Relaxed point defects in SrBaCdTe3 (Pnma)

Each is one defect in a periodic cell, named by the atoms that it adds and removes. Nearby atoms may have rearranged, and its site needn't be the most stable one. Unless it was free, the lattice is the bulk crystal's, which may come from another functional.

Ba in place of one Te atom (Ba13Cd12Sr12Te35, charge +1, atomic moments summing to 0.3 μB), loosely relaxed in r2SCAN+rVV10:
72
Lattice="9.7355 0 0 0 13.8982 0 0 0 19.1101" pbc="T T T"
Ba 6.395 1.17 0.319
Ba 7.353 10.368 0.709
Ba 7.347 5.708 0.76
Ba 9.662 0.564 1.138
Te 0.995 10.796 1.5
Te 1.016 5.806 1.585
Te 5.006 8.126 1.926
Te 5.062 12.644 2.045
Te 4.92 3.513 2.067
Cd 3.01 1.042 2.177
Cd 3.526 10.404 2.647
Cd 3.571 5.858 2.697
Te 8.105 1.189 4.094
Te 7.837 5.781 4.294
Sr 0.643 8.085 4.293
Te 7.885 10.418 4.286
Sr 0.794 3.621 4.437
Sr 0.811 12.595 4.565
Te 2.999 1.159 5.196
Sr 5.536 3.473 5.399
Te 3.014 5.874 5.446
Te 3.014 10.318 5.405
Sr 5.562 12.743 5.385
Sr 5.61 8.109 5.467
Cd 8.59 1.181 6.898
Cd 8.49 5.799 7.024
Cd 8.495 10.418 7.023
Te 0.193 8.106 7.744
Te 0.209 3.497 7.781
Te 0.183 12.746 7.827
Te 6.001 1.176 7.952
Te 5.938 5.766 8.118
Te 5.927 10.438 8.089
Ba 2.606 1.186 8.775
Ba 2.564 5.826 8.939
Ba 2.548 10.397 8.922
Ba 7.24 12.766 10.239
Ba 7.261 3.469 10.286
Ba 7.245 8.113 10.253
Te 3.85 12.768 11.005
Te 3.875 3.483 11.064
Te 3.868 8.12 11.115
Te 9.616 1.178 11.424
Te 9.611 5.815 11.42
Te 9.584 10.423 11.432
Cd 1.28 12.74 12.117
Cd 1.291 3.497 12.175
Cd 1.293 8.129 12.213
Sr 4.204 1.171 13.512
Sr 4.256 10.43 13.694
Te 6.848 12.746 13.719
Sr 4.253 5.8 13.772
Te 6.848 8.125 13.768
Te 6.88 3.517 13.872
Te 1.927 12.713 14.845
Te 1.87 3.54 14.913
Sr 9.156 5.873 14.864
Te 1.986 8.14 14.937
Sr 9.115 10.411 14.921
Sr 9.142 1.153 14.961
Cd 6.077 12.794 16.376
Cd 6.232 8.091 16.49
Cd 6.286 3.541 16.594
Te 4.504 1.252 16.786
Te 4.783 10.409 17.202
Te 4.74 5.842 17.268
Te 8.623 12.726 17.583
Te 8.754 8.011 17.667
Te 8.766 3.127 17.968
Ba 2.559 12.765 18.299
Ba 2.449 3.549 18.478
Ba 2.354 8.196 18.534

Ba in place of one Te atom (Ba13Cd12Sr12Te35, charge -1, atomic moments summing to 0.5 μB), loosely relaxed in r2SCAN+rVV10:
72
Lattice="9.7355 0 0 0 13.8982 0 0 0 19.1101" pbc="T T T"
Ba 7.38 5.865 0.601
Ba 7.393 10.447 0.666
Ba 7.431 1.188 0.752
Te 1.065 5.835 1.359
Te 1.051 10.45 1.444
Te 1.086 1.182 1.532
Te 4.972 8.167 1.742
Te 5.063 3.512 1.838
Te 5.071 12.802 1.924
Cd 3.592 5.822 2.561
Cd 3.589 10.486 2.587
Cd 3.638 1.225 2.689
Sr 0.567 3.638 3.996
Te 7.795 5.995 4.015
Sr 0.625 8.169 4.117
Te 7.848 10.579 4.18
Sr 0.691 12.84 4.241
Te 7.857 1.282 4.354
Sr 5.512 8.224 5.147
Te 2.794 5.797 5.239
Sr 5.617 3.707 5.321
Te 2.922 10.529 5.302
Te 3.009 1.34 5.426
Sr 5.57 12.816 5.423
Cd 8.536 5.234 6.829
Cd 8.558 10.346 6.91
Cd 8.701 1.315 7.038
Te 0.112 7.953 7.557
Te 5.68 6.213 7.7
Te 0.177 12.677 7.733
Te 5.882 10.297 7.867
Te 6.13 1.144 8.277
Ba 2.36 5.621 8.847
Ba 2.787 0.87 8.933
Ba 2.479 10.245 8.896
Te 0.184 2.912 8.977
Ba 6.8 4.211 9.835
Ba 7.135 12.25 10.109
Ba 7.425 8.088 10.186
Te 3.888 7.91 11.024
Te 3.847 3.332 11.165
Te 3.833 12.54 11.194
Ba 8.001 1.392 11.442
Te 9.581 5.626 11.547
Te 0.005 10.412 11.478
Cd 1.198 2.681 12.105
Cd 1.25 7.974 12.082
Cd 0.995 13.358 12.082
Sr 4.191 5.74 13.684
Te 6.816 8.133 13.709
Sr 4.127 10.33 13.67
Te 7.005 12.87 13.717
Sr 4.152 1.083 13.776
Te 6.877 3.481 13.8
Te 2.009 3.485 14.922
Sr 9.159 5.774 14.903
Te 1.953 8.057 14.854
Sr 9.174 10.413 14.853
Te 1.97 12.678 14.9
Sr 9.341 1.17 15.217
Cd 6.182 8.128 16.425
Cd 6.212 12.78 16.427
Cd 6.181 3.464 16.522
Te 4.752 5.808 17.179
Te 4.774 10.468 17.157
Te 4.772 1.152 17.265
Te 8.733 8.175 17.559
Te 8.737 3.491 17.653
Te 8.727 12.77 17.655
Ba 2.385 8.156 18.337
Ba 2.427 3.49 18.4
Ba 2.41 12.751 18.414

Ba in place of one Te atom (Ba13Cd12Sr12Te35, charge -3, atomic moments summing to 0.4 μB), relaxed in r2SCAN+rVV10:
72
Lattice="9.7355 0 0 0 13.8982 0 0 0 19.1101" pbc="T T T"
Ba 7.389 5.875 0.582
Ba 7.411 10.461 0.679
Ba 7.435 1.188 0.757
Te 1.067 5.87 1.385
Te 1.068 10.455 1.445
Te 1.107 1.155 1.513
Te 5.061 3.525 1.843
Te 4.979 8.169 1.77
Te 5.094 12.789 1.948
Cd 3.599 5.83 2.6
Cd 3.597 10.49 2.608
Cd 3.653 1.209 2.677
Sr 0.544 3.596 3.934
Te 7.76 6.016 3.981
Sr 0.631 8.16 4.115
Te 7.86 10.52 4.186
Te 7.87 1.242 4.281
Sr 0.659 12.847 4.334
Sr 5.504 8.235 5.198
Sr 5.532 3.652 5.305
Te 2.741 5.756 5.259
Te 2.933 10.505 5.314
Te 2.977 1.33 5.391
Sr 5.671 12.822 5.456
Cd 8.433 2.568 6.822
Cd 8.311 5.384 6.754
Cd 8.624 10.304 6.943
Te 0.079 7.816 7.557
Te 5.589 6.189 7.74
Te 0.195 12.648 7.657
Te 5.916 10.284 7.884
Te 6.205 1.145 8.121
Ba 2.883 0.749 8.886
Ba 2.465 10.198 8.915
Ba 2.275 5.47 8.996
Te 0.268 2.655 9.133
Ba 6.843 4.109 9.797
Ba 7.351 12.314 10.01
Ba 7.382 8.054 10.234
Te 3.871 7.842 11.05
Te 3.855 3.245 11.23
Te 3.932 12.483 11.168
Ba 7.91 1.394 11.535
Te 0.014 10.334 11.483
Te 9.523 5.569 11.616
Cd 0.92 13.346 11.848
Cd 1.21 7.899 12.076
Cd 1.095 2.616 12.296
Sr 4.222 5.723 13.708
Sr 4.155 10.342 13.657
Te 7.016 12.851 13.729
Sr 4.112 1.077 13.802
Te 6.825 8.142 13.755
Te 6.866 3.536 13.861
Sr 9.206 10.426 14.822
Sr 9.197 5.775 14.942
Te 1.978 8.07 14.856
Te 1.964 12.678 14.87
Te 2.093 3.566 15.078
Sr 9.403 1.225 15.191
Cd 6.222 12.792 16.422
Cd 6.157 3.463 16.55
Cd 6.187 8.14 16.461
Te 4.78 5.838 17.248
Te 4.789 10.473 17.187
Te 4.778 1.14 17.317
Te 8.754 8.199 17.573
Te 8.745 3.489 17.685
Te 8.744 12.78 17.664
Ba 2.402 8.167 18.327
Ba 2.411 12.749 18.376
Ba 2.454 3.506 18.469

Sr in place of one Te atom (Ba12Cd12Sr13Te35, charge +2), loosely relaxed in r2SCAN+rVV10:
72
Lattice="9.7355 0 0 0 13.8982 0 0 0 19.1101" pbc="T T T"
Ba 6.411 1.158 0.459
Ba 7.36 5.788 0.777
Ba 7.349 10.426 0.779
Sr 0.001 1.082 1.128
Te 1.02 5.672 1.543
Te 1.012 10.634 1.522
Te 5.015 8.11 1.927
Te 4.916 3.555 2.038
Te 4.91 12.667 2.029
Cd 3.01 1.169 2.133
Cd 3.537 5.878 2.713
Cd 3.521 10.341 2.696
Te 8.148 1.16 3.913
Te 7.821 5.784 4.291
Sr 0.609 8.098 4.264
Te 7.824 10.422 4.296
Sr 0.769 3.666 4.46
Sr 0.765 12.543 4.482
Te 2.943 1.158 5.102
Sr 5.483 3.508 5.386
Te 2.979 5.899 5.449
Te 2.978 10.309 5.435
Sr 5.481 12.702 5.377
Sr 5.585 8.104 5.491
Cd 8.566 1.158 6.783
Cd 8.471 5.794 7.023
Cd 8.466 10.417 7.029
Te 0.171 8.106 7.731
Te 0.169 3.46 7.754
Te 0.164 12.753 7.762
Te 5.986 1.153 7.861
Te 5.91 5.758 8.102
Te 5.906 10.439 8.104
Ba 2.588 1.163 8.766
Ba 2.532 5.815 8.944
Ba 2.529 10.404 8.941
Ba 7.251 3.447 10.233
Ba 7.241 8.1 10.238
Ba 7.246 12.76 10.236
Te 3.872 12.778 11.047
Te 3.872 3.447 11.051
Te 3.868 8.112 11.113
Te 9.612 1.158 11.417
Te 9.599 5.796 11.434
Te 9.593 10.415 11.434
Cd 1.291 3.478 12.147
Cd 1.288 12.733 12.136
Cd 1.301 8.108 12.205
Sr 4.214 1.16 13.562
Sr 4.269 5.787 13.724
Sr 4.269 10.42 13.72
Te 6.893 3.488 13.823
Te 6.858 8.099 13.761
Te 6.887 12.717 13.815
Sr 9.143 1.156 14.918
Te 1.889 3.507 14.896
Sr 9.156 5.858 14.88
Te 2.006 8.101 14.94
Sr 9.151 10.356 14.887
Te 1.894 12.703 14.883
Cd 6.261 3.469 16.512
Cd 6.284 8.104 16.481
Cd 6.238 12.762 16.498
Te 4.557 1.176 16.88
Te 4.831 5.81 17.238
Te 4.837 10.406 17.23
Te 8.78 8.115 17.688
Te 8.735 3.249 17.935
Te 8.719 12.934 17.89
Ba 2.552 12.641 18.328
Ba 2.532 3.592 18.371
Ba 2.399 8.124 18.523

Sr in place of one Te atom (Ba12Cd12Sr13Te35, charge +4), loosely relaxed in r2SCAN+rVV10:
72
Lattice="9.7355 0 0 0 13.8982 0 0 0 19.1101" pbc="T T T"
Ba 7.34 5.909 0.584
Ba 7.332 10.296 0.631
Ba 7.635 1.109 0.735
Cd 4.066 1.179 1.429
Te 1.059 5.902 1.449
Te 1.025 10.359 1.417
Te 5.24 12.67 2.039
Te 1.41 1.184 2.121
Te 5.355 3.509 2.074
Te 4.92 8.044 2.07
Cd 3.572 10.454 2.544
Cd 3.577 5.626 2.656
Sr 0.132 3.843 3.754
Sr 0.405 12.389 3.916
Sr 0.785 8.147 4.072
Te 7.951 1.108 4.217
Te 7.767 6.155 4.208
Te 7.828 10.2 4.21
Te 2.866 4.91 5.331
Te 2.966 10.664 5.314
Sr 5.811 12.499 5.328
Sr 5.964 3.692 5.382
Sr 2.371 1.559 5.507
Sr 5.465 8.203 5.495
Cd 8.575 5.884 6.934
Cd 8.657 10.392 6.937
Cd 8.087 1.07 7.031
Te 0.306 12.934 7.357
Te 5.21 1.138 7.498
Te 0.043 3.297 7.507
Te 0.435 8.098 7.534
Te 5.971 5.824 8.003
Te 6.082 10.492 8.043
Ba 2.54 5.7 8.887
Ba 2.608 10.488 8.885
Ba 2.245 1.147 9.436
Ba 7.137 3.492 10.283
Ba 7.221 8.118 10.269
Ba 7.136 12.76 10.372
Te 3.832 8.094 10.98
Te 3.813 3.493 11.179
Te 3.81 12.716 11.192
Te 9.556 5.77 11.336
Te 9.575 10.462 11.297
Te 9.407 1.167 11.622
Cd 1.264 8.117 12.095
Cd 1.194 3.51 12.273
Cd 1.185 12.717 12.283
Sr 4.214 1.158 13.811
Sr 4.23 5.81 13.764
Te 6.797 8.112 13.754
Sr 4.22 10.395 13.773
Te 6.787 3.442 13.879
Te 6.778 12.754 13.899
Te 1.919 8.1 14.815
Te 1.94 3.468 14.948
Sr 9.081 5.807 14.921
Sr 9.088 10.404 14.927
Te 1.944 12.735 14.954
Sr 9.083 1.153 15.078
Cd 6.129 8.112 16.464
Cd 6.127 3.479 16.591
Cd 6.114 12.743 16.613
Te 4.698 5.798 17.276
Te 4.694 10.418 17.29
Te 4.696 1.171 17.517
Te 8.719 8.109 17.524
Te 8.71 3.468 17.698
Te 8.71 12.703 17.67
Ba 2.367 8.115 18.315
Ba 2.298 3.558 18.407
Ba 2.303 12.683 18.411

Sr in place of one Te atom (Ba12Cd12Sr13Te35, charge -2), relaxed in r2SCAN+rVV10:
72
Lattice="9.7355 0 0 0 13.8982 0 0 0 19.1101" pbc="T T T"
Ba 7.375 10.407 0.6
Ba 7.415 1.235 0.82
Ba 7.315 5.797 0.812
Te 1.037 5.879 1.408
Te 1.085 10.366 1.41
Te 1.189 1.142 1.586
Te 5.114 12.756 1.693
Te 5.033 8.182 1.781
Te 4.922 3.442 1.925
Cd 3.631 5.855 2.556
Cd 3.679 10.513 2.583
Cd 3.751 1.015 3.356
Sr 0.373 12.655 3.755
Sr 0.619 3.627 3.869
Te 7.851 10.343 4.127
Sr 0.573 8.113 4.157
Te 7.878 5.728 4.298
Te 7.975 1.295 4.357
Te 3.065 6.392 5.207
Te 2.871 10.892 5.245
Sr 5.97 12.722 5.18
Sr 5.451 3.5 5.455
Sr 5.844 8.019 5.475
Sr 2.791 0.076 6.263
Te 2.116 3.04 6.619
Cd 8.63 10.512 6.966
Cd 8.75 2.081 7.31
Cd 8.806 5.056 7.361
Te 9.702 8.029 7.546
Te 0.021 13.007 7.638
Te 5.429 0.924 7.856
Te 5.885 10.433 7.898
Te 5.793 5.736 8.002
Ba 2.375 5.781 8.686
Ba 2.325 10.384 8.777
Ba 2.156 1.306 9.5
Ba 7.01 3.359 10.04
Ba 7.13 8.048 10.056
Ba 7.11 12.789 10.054
Te 3.735 8.134 11.002
Te 3.713 12.666 11.113
Te 3.71 3.65 11.229
Te 9.401 5.737 11.405
Te 9.415 10.418 11.401
Te 9.319 1.16 11.727
Cd 1.152 8.059 12.045
Cd 1.122 12.697 12.221
Cd 1.103 3.513 12.306
Sr 4.177 5.832 13.748
Te 6.749 8.101 13.719
Sr 4.163 10.406 13.668
Sr 4.176 1.17 13.792
Te 6.753 3.478 13.795
Te 6.741 12.73 13.767
Te 1.845 8.108 14.802
Sr 9.017 5.791 14.947
Sr 9.012 10.418 14.933
Te 1.875 12.716 14.927
Te 1.878 3.48 14.992
Sr 9.011 1.174 15.104
Cd 6.106 8.095 16.45
Cd 6.129 3.495 16.519
Cd 6.135 12.753 16.509
Te 4.674 10.424 17.139
Te 4.699 1.174 17.226
Te 4.672 5.797 17.241
Te 8.664 8.068 17.572
Te 8.667 3.519 17.684
Te 8.689 12.799 17.654
Ba 2.351 8.115 18.314
Ba 2.37 3.453 18.512
Ba 2.397 12.77 18.452

Sr in place of one Te atom (Ba12Cd12Sr13Te35, charge -4), relaxed in r2SCAN+rVV10:
72
Lattice="9.7355 0 0 0 13.8982 0 0 0 19.1101" pbc="T T T"
Ba 7.375 1.224 0.68
Ba 7.482 5.854 0.749
Ba 7.431 10.494 0.977
Te 1.099 1.168 1.514
Te 1.071 5.751 1.481
Te 1.048 10.41 1.498
Te 5.004 3.67 1.559
Te 5.087 8.102 1.682
Te 5.01 12.786 1.715
Cd 3.766 1.31 2.434
Cd 3.695 10.41 2.451
Cd 3.615 5.9 2.621
Te 7.723 1.637 3.971
Sr 0.733 3.513 4.209
Te 7.96 5.997 4.245
Sr 0.981 12.719 4.186
Sr 0.63 8.273 4.333
Te 7.916 10.658 4.487
Te 3.331 1.591 5.127
Sr 5.647 3.82 5.072
Te 3.155 10.222 5.122
Te 2.999 5.974 5.329
Sr 5.758 8.211 5.507
Sr 5.323 12.655 5.874
Cd 8.646 0.185 6.252
Cd 8.622 5.598 7.064
Te 2.15 12.942 7.247
Te 0.366 3.27 7.656
Te 0.015 8.1 7.681
Cd 8.601 11.345 7.661
Te 5.948 5.486 8.037
Te 5.634 10.118 8.173
Te 6.558 0.861 8.376
Ba 3.415 1.704 8.732
Ba 2.455 5.876 8.914
Sr 9.731 0.223 9.206
Ba 2.23 10.341 9.165
Ba 7.253 7.904 10.243
Ba 7.358 3.387 10.416
Ba 6.569 12.222 10.604
Te 3.22 13.02 11.217
Te 3.96 3.747 11.271
Te 3.789 8.125 11.278
Te 9.653 5.624 11.494
Cd 1.052 2.639 11.565
Te 9.407 10.35 11.622
Cd 1.1 8.038 12.186
Cd 0.22 13.353 12.316
Sr 4.003 1.202 13.723
Te 6.811 3.325 13.844
Sr 4.056 5.801 13.79
Te 6.733 8.049 13.825
Sr 3.858 10.495 13.797
Te 6.536 12.711 13.962
Te 1.754 3.396 14.772
Sr 9.04 5.704 14.835
Te 1.711 12.771 14.945
Te 1.767 8.07 14.971
Sr 8.953 10.407 14.972
Sr 8.991 1.145 15.143
Cd 6.059 3.484 16.526
Cd 6.075 8.121 16.525
Cd 5.986 12.699 16.691
Te 4.628 5.799 17.19
Te 4.527 10.379 17.222
Te 4.611 1.183 17.252
Te 8.635 3.549 17.629
Te 8.597 8.236 17.708
Te 8.584 12.717 17.704
Ba 2.268 3.478 18.288
Ba 2.256 8.072 18.419
Ba 2.264 12.742 18.402

Sr in place of one Te atom (Ba12Cd12Sr13Te35, charge +3, atomic moments summing to 0.4 μB), loosely relaxed in r2SCAN+rVV10:
72
Lattice="9.7355 0 0 0 13.8982 0 0 0 19.1101" pbc="T T T"
Ba 6.509 1.161 0.487
Ba 7.376 5.794 0.758
Ba 7.367 10.418 0.753
Sr 0.182 0.973 1.172
Te 1.02 5.663 1.536
Te 1.008 10.773 1.511
Te 5.006 8.12 1.923
Te 4.873 3.559 2.004
Te 4.884 12.656 1.993
Cd 3.33 1.156 2.386
Cd 3.51 5.912 2.73
Cd 3.478 10.32 2.708
Te 8.174 1.148 3.864
Te 7.777 5.788 4.283
Sr 0.587 8.088 4.286
Te 7.794 10.404 4.285
Sr 0.701 3.715 4.469
Sr 0.697 12.485 4.527
Te 2.835 1.149 5.133
Sr 5.458 3.539 5.412
Te 2.957 10.303 5.442
Sr 5.464 12.661 5.403
Te 2.958 5.893 5.459
Sr 5.559 8.102 5.51
Cd 8.535 1.155 6.767
Cd 8.45 5.795 7.027
Cd 8.449 10.412 7.031
Te 0.144 3.453 7.744
Te 0.159 8.103 7.717
Te 5.939 1.15 7.818
Te 0.136 12.757 7.77
Te 5.89 5.756 8.097
Te 5.887 10.443 8.092
Ba 2.557 1.163 8.841
Ba 2.516 5.812 8.957
Ba 2.513 10.402 8.952
Ba 7.237 3.443 10.229
Ba 7.228 8.101 10.223
Ba 7.23 12.766 10.229
Te 3.876 3.456 11.067
Te 3.86 8.11 11.109
Te 3.872 12.765 11.053
Te 9.592 1.163 11.415
Te 9.587 5.799 11.414
Te 9.579 10.41 11.414
Cd 1.28 3.485 12.125
Cd 1.272 12.729 12.095
Cd 1.295 8.109 12.202
Sr 4.221 1.161 13.581
Sr 4.275 5.792 13.722
Te 6.861 8.104 13.739
Sr 4.275 10.417 13.708
Te 6.897 3.487 13.848
Te 6.887 12.727 13.819
Sr 9.158 5.87 14.84
Te 1.887 12.704 14.836
Sr 9.144 1.156 14.912
Te 1.88 3.511 14.871
Te 2.008 8.106 14.936
Sr 9.147 10.357 14.86
Cd 6.315 3.469 16.545
Cd 6.317 8.099 16.454
Cd 6.263 12.777 16.504
Te 4.575 1.193 16.927
Te 4.869 5.821 17.241
Te 4.879 10.395 17.223
Te 8.797 8.113 17.692
Te 8.752 12.94 17.894
Te 8.785 3.211 18.003
Ba 2.574 12.587 18.183
Ba 2.535 3.668 18.272
Ba 2.406 8.142 18.529

Sr in place of one Te atom (Ba12Cd12Sr13Te35, charge +1, atomic moments summing to 0.3 μB), loosely relaxed in r2SCAN+rVV10:
72
Lattice="9.7355 0 0 0 13.8982 0 0 0 19.1101" pbc="T T T"
Ba 6.427 1.165 0.455
Ba 7.34 5.769 0.771
Ba 7.34 10.431 0.76
Sr 9.728 1.074 1.016
Te 1.011 5.69 1.547
Te 1.007 10.596 1.528
Te 5.032 8.111 1.934
Te 4.909 12.69 2.041
Te 4.884 3.516 2.054
Cd 2.899 1.133 2.278
Cd 3.547 5.868 2.69
Cd 3.538 10.355 2.677
Te 8.16 1.165 3.883
Sr 0.618 8.105 4.234
Te 7.828 5.778 4.284
Te 7.833 10.436 4.283
Sr 0.817 3.607 4.419
Sr 0.816 12.612 4.434
Te 3.003 1.162 5.279
Sr 5.509 3.489 5.386
Te 2.991 5.898 5.434
Te 2.987 10.322 5.422
Sr 5.508 12.723 5.377
Sr 5.593 8.108 5.473
Cd 8.59 1.16 6.747
Cd 8.482 5.791 7.01
Cd 8.481 10.422 7.009
Te 0.182 3.464 7.745
Te 0.178 8.106 7.719
Te 0.177 12.75 7.749
Te 6.036 1.152 7.897
Te 5.92 5.757 8.1
Te 5.917 10.441 8.095
Ba 2.6 1.161 8.795
Ba 2.538 5.81 8.927
Ba 2.536 10.41 8.923
Ba 7.263 3.447 10.246
Ba 7.24 8.102 10.238
Ba 7.26 12.757 10.239
Te 3.876 12.762 11.049
Te 3.878 3.458 11.056
Te 3.865 8.112 11.106
Te 9.613 1.157 11.441
Te 9.602 5.796 11.428
Te 9.601 10.416 11.431
Cd 1.294 3.478 12.159
Cd 1.297 8.106 12.21
Cd 1.294 12.733 12.154
Sr 4.221 1.16 13.569
Sr 4.265 5.787 13.737
Sr 4.271 10.424 13.729
Te 6.891 3.486 13.82
Te 6.855 8.099 13.766
Te 6.887 12.727 13.798
Te 1.906 3.522 14.896
Sr 9.154 5.842 14.903
Te 1.998 8.105 14.935
Sr 9.144 10.377 14.915
Te 1.919 12.687 14.889
Sr 9.177 1.153 14.999
Cd 6.219 3.506 16.508
Cd 6.24 8.108 16.485
Cd 6.187 12.749 16.477
Te 4.574 1.183 16.868
Te 4.779 5.824 17.242
Te 4.796 10.407 17.226
Te 8.75 8.097 17.68
Te 8.668 12.9 17.83
Te 8.688 3.274 17.883
Ba 2.491 3.536 18.396
Ba 2.527 12.687 18.36
Ba 2.376 8.125 18.52

Sr in place of one Te atom (Ba12Cd12Sr13Te35, charge -1, atomic moments summing to 0.4 μB), relaxed in r2SCAN+rVV10:
72
Lattice="9.7355 0 0 0 13.8982 0 0 0 19.1101" pbc="T T T"
Ba 7.376 10.406 0.6
Ba 7.41 1.23 0.798
Ba 7.312 5.793 0.799
Te 1.038 5.892 1.408
Te 1.092 10.365 1.416
Te 1.186 1.137 1.563
Te 5.12 12.76 1.723
Te 5.051 8.181 1.826
Te 4.916 3.438 1.937
Cd 3.63 5.853 2.551
Cd 3.678 10.514 2.587
Cd 3.719 1.012 3.348
Sr 0.403 12.665 3.741
Sr 0.67 3.607 3.819
Sr 0.63 8.113 4.147
Te 7.885 10.341 4.143
Te 7.981 1.316 4.348
Te 7.906 5.72 4.318
Te 3.082 6.339 5.228
Sr 5.981 12.729 5.167
Te 2.874 10.893 5.266
Sr 5.401 3.511 5.435
Sr 5.822 8.038 5.444
Sr 2.818 0.087 6.287
Te 2.034 3.044 6.659
Cd 8.595 10.477 6.969
Cd 8.713 2.134 7.19
Cd 8.608 5.051 7.184
Te 9.722 7.983 7.57
Te 0.009 13.006 7.631
Te 5.482 0.977 7.857
Te 5.883 10.428 7.9
Te 5.824 5.754 8.024
Ba 2.415 5.784 8.723
Ba 2.335 10.381 8.792
Ba 2.191 1.293 9.53
Ba 6.98 3.356 10.099
Ba 7.122 8.072 10.111
Ba 7.093 12.773 10.085
Te 3.733 8.132 11.007
Te 3.715 12.649 11.105
Te 3.706 3.641 11.259
Te 9.417 5.723 11.326
Te 9.427 10.42 11.382
Te 9.321 1.163 11.689
Cd 1.14 8.052 12.046
Cd 1.123 12.697 12.221
Cd 1.078 3.518 12.326
Te 6.757 8.1 13.724
Sr 4.168 10.406 13.685
Sr 4.183 1.168 13.822
Te 6.762 3.486 13.8
Sr 4.182 5.835 13.778
Te 6.743 12.737 13.762
Te 1.837 8.103 14.791
Sr 9.014 10.422 14.935
Te 1.879 12.72 14.918
Te 1.877 3.485 14.993
Sr 9.017 5.792 14.96
Sr 9.014 1.171 15.094
Cd 6.127 3.496 16.525
Cd 6.112 8.097 16.457
Cd 6.136 12.753 16.504
Te 4.681 10.424 17.15
Te 4.704 1.174 17.24
Te 4.678 5.801 17.256
Te 8.667 8.066 17.578
Te 8.691 12.791 17.648
Te 8.668 3.519 17.682
Ba 2.352 8.121 18.305
Ba 2.4 12.762 18.444
Ba 2.373 3.46 18.506

Sr in place of one Te atom (Ba12Cd12Sr13Te35, charge -3, atomic moments summing to 0.4 μB), relaxed in r2SCAN+rVV10:
72
Lattice="9.7355 0 0 0 13.8982 0 0 0 19.1101" pbc="T T T"
Ba 7.402 10.382 0.659
Ba 7.471 1.145 0.817
Ba 7.499 5.839 0.781
Te 1.035 10.383 1.41
Te 1.109 5.767 1.477
Te 1.132 1.147 1.62
Te 5.128 3.556 1.688
Te 5.075 12.683 1.74
Te 5.05 8.055 1.784
Cd 3.804 1.198 2.442
Cd 3.616 10.369 2.487
Cd 3.64 5.774 2.62
Te 7.839 10.18 4.098
Sr 0.594 12.574 4.135
Sr 0.703 8.049 4.164
Te 7.902 1.142 4.308
Te 8.032 5.745 4.272
Sr 0.788 3.287 4.449
Sr 5.804 3.587 5.121
Sr 5.58 12.452 5.148
Te 3.541 1.277 5.18
Te 2.95 10.31 5.169
Te 3.017 5.739 5.336
Sr 5.596 7.989 5.343
Cd 8.242 13.455 6.788
Cd 8.663 5.604 7.122
Cd 8.262 10.745 7.054
Te 1.301 13.347 7.288
Te 9.728 8.197 7.533
Te 0.458 3.379 7.864
Te 5.538 10.064 7.916
Te 5.94 5.55 7.99
Ba 3.498 1.769 8.573
Te 6.749 1.015 8.726
Ba 2.17 10.567 8.866
Ba 2.48 6.06 8.953
Sr 0.033 0.672 9.832
Ba 7.29 8.046 10.125
Ba 6.273 12.117 10.479
Ba 7.299 3.742 10.575
Te 3.109 13.226 11.048
Te 3.835 3.795 11.237
Te 3.831 8.468 11.179
Te 9.345 10.662 11.368
Te 9.718 5.959 11.536
Cd 0.848 2.981 11.971
Cd 1.149 8.427 12.089
Cd 0.416 13.396 12.649
Sr 3.995 1.274 13.69
Sr 4.047 5.888 13.746
Te 6.755 8.138 13.763
Te 6.541 12.798 13.841
Te 6.769 3.449 13.933
Sr 4.056 10.448 13.93
Te 1.822 3.527 14.893
Sr 9.069 5.818 14.888
Te 1.799 8.189 14.891
Sr 9.005 10.525 14.881
Sr 9.039 1.26 15.114
Te 1.954 12.717 15.058
Cd 6.119 8.09 16.477
Cd 6.101 3.485 16.638
Cd 6.007 12.75 16.57
Te 4.651 5.81 17.21
Te 4.665 1.181 17.34
Te 4.691 10.38 17.329
Te 8.676 8.087 17.588
Te 8.627 12.773 17.599
Te 8.674 3.493 17.726
Ba 2.316 3.468 18.382
Ba 2.317 8.077 18.378
Ba 2.315 12.748 18.46

Cd in place of one Te atom (Ba12Cd13Sr12Te35, charge +2), relaxed in r2SCAN+rVV10:
72
Lattice="9.7355 0 0 0 13.8982 0 0 0 19.1101" pbc="T T T"
Ba 6.945 1.162 0.529
Ba 7.37 5.769 0.685
Ba 7.37 10.441 0.695
Te 1.018 5.689 1.523
Te 1.022 10.52 1.527
Cd 0.71 1.16 1.659
Te 4.914 3.494 1.937
Te 5.045 8.102 1.893
Te 4.918 12.723 1.935
Cd 3.42 1.159 2.434
Cd 3.553 5.866 2.657
Cd 3.56 10.345 2.655
Te 8.313 1.152 3.779
Te 7.768 5.781 4.241
Sr 0.582 8.107 4.183
Te 7.765 10.432 4.247
Sr 0.721 3.735 4.401
Sr 0.72 12.474 4.397
Te 2.863 1.158 5.17
Sr 5.435 3.572 5.392
Te 2.964 5.913 5.398
Te 2.966 10.307 5.396
Sr 5.432 12.64 5.39
Sr 5.566 8.106 5.466
Cd 8.58 1.157 6.698
Cd 8.441 5.797 6.985
Cd 8.441 10.415 6.989
Te 0.15 3.463 7.7
Te 0.155 8.105 7.669
Te 0.151 12.749 7.698
Te 5.981 1.151 7.757
Te 5.886 5.768 8.08
Te 5.886 10.43 8.083
Ba 2.558 1.16 8.825
Ba 2.501 5.815 8.937
Ba 2.5 10.406 8.938
Ba 7.221 3.437 10.21
Ba 7.215 8.099 10.25
Ba 7.22 12.768 10.213
Te 3.857 3.448 11.037
Te 3.858 12.779 11.04
Te 3.832 8.111 11.101
Te 9.583 1.156 11.387
Te 9.562 5.781 11.425
Te 9.56 10.427 11.423
Cd 1.272 3.468 12.135
Cd 1.27 12.741 12.137
Cd 1.253 8.104 12.196
Sr 4.229 1.156 13.664
Sr 4.248 5.788 13.722
Sr 4.249 10.417 13.727
Te 6.845 3.475 13.802
Te 6.836 8.097 13.782
Te 6.844 12.728 13.806
Sr 9.121 1.155 14.926
Te 1.927 3.477 14.862
Sr 9.122 5.805 14.93
Te 1.962 8.099 14.918
Sr 9.121 10.397 14.922
Te 1.923 12.722 14.864
Cd 6.199 3.468 16.505
Cd 6.185 8.106 16.494
Cd 6.209 12.748 16.513
Te 4.629 1.159 17.114
Te 4.751 5.787 17.245
Te 4.758 10.426 17.253
Te 8.742 3.348 17.745
Te 8.725 8.113 17.657
Te 8.748 12.869 17.769
Ba 2.412 3.518 18.341
Ba 2.417 12.692 18.34
Ba 2.371 8.107 18.471
